Relaxed crystal structures

FeAsO4 (I-4), relaxed in r2SCAN+U:
{"group": "I-4", "cell": {"a": 5.233, "c": 7.803}, "sites": [["As", "2a", 0, 0, 0], ["Fe", "2c", 0, 0.5, 0.25], ["O", "8g", 0.1342, 0.2304, 0.1206]]}

BaFeO4 (I41/amd), relaxed in r2SCAN+U:
{"group": "I4_1/amd", "origin": 2, "cell": {"a": 7.837, "c": 6.824}, "sites": [["Ba", "4a", 0, 0.75, 0.125], ["Fe", "4b", 0, 0.25, 0.375], ["O", "16h", 0, 0.4165, 0.2292]]}

FeAsO4 (C2221), relaxed in r2SCAN+U:
{"group": "C222_1", "cell": {"a": 7.31, "b": 7.276, "c": 7.266}, "sites": [["Fe", "4b", 0, 0.1763, 0.25], ["As", "4a", 0.3281, 0, 0], ["O", "8c", 0.2014, 0.028, 0.1915], ["O", "8c", 0.4613, 0.1854, 0.964]]}

FeAsO4 (P-1), relaxed in r2SCAN+U:
{"group": "P-1", "cell": {"a": 6.408, "b": 6.217, "c": 5.285, "alpha": 80.18, "beta": 51.32, "gamma": 80.2}, "sites": [["Fe", "2i", 0.1019, 0.7938, 0.1495], ["As", "2i", 0.3051, 0.2823, 0.0333], ["O", "2i", 0.1339, 0.1168, 1.0027], ["O", "2i", 0.3673, 0.8004, 0.2122], ["O", "2i", 0.8042, 0.7342, 0.5809], ["O", "2i", 0.254, 0.5405, 0.9139]]}
